Relaxed structures: Fd-3m Ge(110) on Pnma LaScO3(100)

2 cells of Ge(110) on 1 of LaScO3(100), with [001] along [001]; the film is strained by +1.0% and +0.2% in the plane and −0.2% along its normal. The learned potential PET-MAD placed the film on the substrate, for up to three pairs of terminations. DFT then relaxed up to 6 Å on each side of the interface, with the rest of the substrate held and the rest of the film rigid, and the same atoms of each slab alone.

The interface (Ge44H4La14O42Sc14), relaxed in r2SCAN+rVV10:
118
Lattice="5.6724 0 0 0 8.0829 0 0 0 56" pbc="T T F"
O 3.719 0.116 6.975
O 3.719 3.926 6.971
O 0.506 2.023 7.605
La 2.951 6.065 7.69
Sc 5.505 0.099 7.912
Sc 5.503 3.946 7.91
La 2.805 2.026 8.002
O 5.271 6.064 7.99
O 1.635 4.442 9.007
O 1.635 7.681 9.008
O 4.559 0.4 9.626
O 4.556 3.637 9.624
O 2.276 2.022 10.524
La 0.1 6.063 10.452
Sc 2.808 0.011 10.714
Sc 2.808 4.032 10.715
O 3.377 6.063 10.846
La 5.62 2.022 11.026
O 1.157 4.469 11.912
O 1.157 7.655 11.912
O 3.993 0.427 12.444
O 3.993 3.614 12.444
O 0.564 2.021 13.437
La 2.774 6.062 13.37
Sc 0 0 13.624
Sc 0 4.041 13.624
O 5.108 6.062 13.812
La 2.898 2.021 13.878
O 1.679 4.469 14.805
O 1.679 7.655 14.805
O 4.516 0.427 15.337
O 4.516 3.614 15.337
O 2.272 2.021 16.33
La 0.062 6.062 16.264
Sc 2.836 0 16.517
Sc 2.836 4.041 16.517
O 3.4 6.062 16.705
La 5.61 2.021 16.771
O 1.157 4.469 17.698
O 1.157 7.655 17.698
O 3.993 0.427 18.23
O 3.993 3.614 18.23
O 0.564 2.021 19.223
La 2.774 6.062 19.157
Sc 0 0 19.41
Sc 0 4.041 19.41
O 5.108 6.062 19.598
La 2.898 2.021 19.664
O 1.679 4.469 20.591
O 1.679 7.655 20.591
O 4.514 0.381 21.13
O 4.514 3.66 21.13
O 2.361 2.02 22.085
La 0.03 6.062 22.091
Sc 2.834 4.05 22.304
Sc 2.834 8.073 22.304
La 0.026 2.021 22.436
O 3.289 6.062 22.515
O 1.07 4.291 23.36
O 1.069 7.833 23.36
O 3.812 0.334 24.177
O 3.813 3.705 24.176
O 5.238 6.062 24.703
O 0.414 2.02 24.786
Sc 5.651 4.087 25.032
La 2.851 6.062 25.015
Sc 5.65 8.036 25.032
La 2.669 2.02 25.432
O 1.681 4.224 26.266
O 1.68 7.897 26.265
Ge 5.02 2.017 27.657
Ge 4.835 6.059 27.697
Ge 0.749 4.12 27.942
Ge 0.749 7.998 27.942
Ge 3.75 2.017 29.775
Ge 2.326 4.041 29.839
Ge 2.326 8.077 29.839
Ge 3.725 6.059 29.86
Ge 0.868 0.008 31.82
Ge 5.115 2.017 31.819
Ge 0.868 4.025 31.82
Ge 5.146 6.058 31.842
Ge 3.704 2.017 33.822
Ge 2.295 4.037 33.822
Ge 3.704 6.058 33.822
Ge 2.295 8.079 33.822
Ge 5.131 2.017 35.818
Ge 0.868 4.037 35.818
Ge 5.131 6.058 35.818
Ge 0.868 8.079 35.818
Ge 3.704 2.017 37.815
Ge 2.295 4.037 37.815
Ge 3.704 6.058 37.815
Ge 2.295 8.079 37.815
Ge 5.131 2.017 39.812
Ge 0.868 4.037 39.812
Ge 5.131 6.058 39.812
Ge 0.868 8.079 39.812
Ge 3.704 2.017 41.809
Ge 2.295 4.037 41.808
Ge 3.704 6.058 41.809
Ge 2.295 8.079 41.808
Ge 5.132 2.02 43.803
Ge 0.87 4.04 43.803
Ge 5.132 6.061 43.803
Ge 0.87 8.082 43.803
Ge 2.298 0.001 45.799
Ge 3.704 2.022 45.798
Ge 2.298 4.042 45.799
Ge 3.704 6.063 45.798
Ge 0.849 0.006 47.761
Ge 5.155 2.026 47.759
Ge 0.849 4.047 47.761
Ge 5.155 6.068 47.759
H 1.749 0.003 49.012
H 4.26 2.025 49.013
H 1.749 4.044 49.012
H 4.26 6.066 49.013

The strained slab of Fd-3m Ge(110) alone (Ge44H4), relaxed in r2SCAN+rVV10:
48
Lattice="5.6724 0 0 0 8.0829 0 0 0 34.56" pbc="T T F"
Ge 4.87 2.02 6.544
Ge 4.869 6.061 6.545
Ge 0.418 -0.001 7.309
Ge 0.418 4.041 7.309
Ge 3.714 2.018 8.798
Ge 2.291 4.038 8.841
Ge 3.713 6.059 8.798
Ge 2.292 8.08 8.841
Ge 5.094 2.016 10.837
Ge 5.094 6.057 10.837
Ge 0.838 4.037 10.858
Ge 0.838 8.078 10.858
Ge 3.684 2.013 12.852
Ge 2.275 4.034 12.852
Ge 3.684 6.054 12.852
Ge 2.275 8.075 12.852
Ge 5.112 2.013 14.849
Ge 0.848 4.034 14.849
Ge 5.112 6.054 14.849
Ge 0.848 8.075 14.849
Ge 3.684 2.013 16.846
Ge 2.275 4.034 16.846
Ge 3.684 6.054 16.846
Ge 2.275 8.075 16.846
Ge 5.112 2.013 18.843
Ge 0.848 4.034 18.843
Ge 5.112 6.054 18.843
Ge 0.848 8.075 18.843
Ge 3.684 2.013 20.839
Ge 2.275 4.034 20.839
Ge 3.684 6.054 20.839
Ge 2.275 8.075 20.839
Ge 5.112 2.016 22.833
Ge 0.85 4.036 22.834
Ge 5.112 6.058 22.833
Ge 0.85 8.078 22.834
Ge 3.685 2.018 24.829
Ge 2.278 4.038 24.829
Ge 3.685 6.059 24.829
Ge 2.278 8.08 24.829
Ge 0.83 0.002 26.792
Ge 5.135 2.023 26.79
Ge 0.83 4.044 26.792
Ge 5.135 6.064 26.79
H 4.24 2.021 28.044
H 1.729 4.04 28.042
H 4.24 6.062 28.044
H 1.729 8.082 28.042
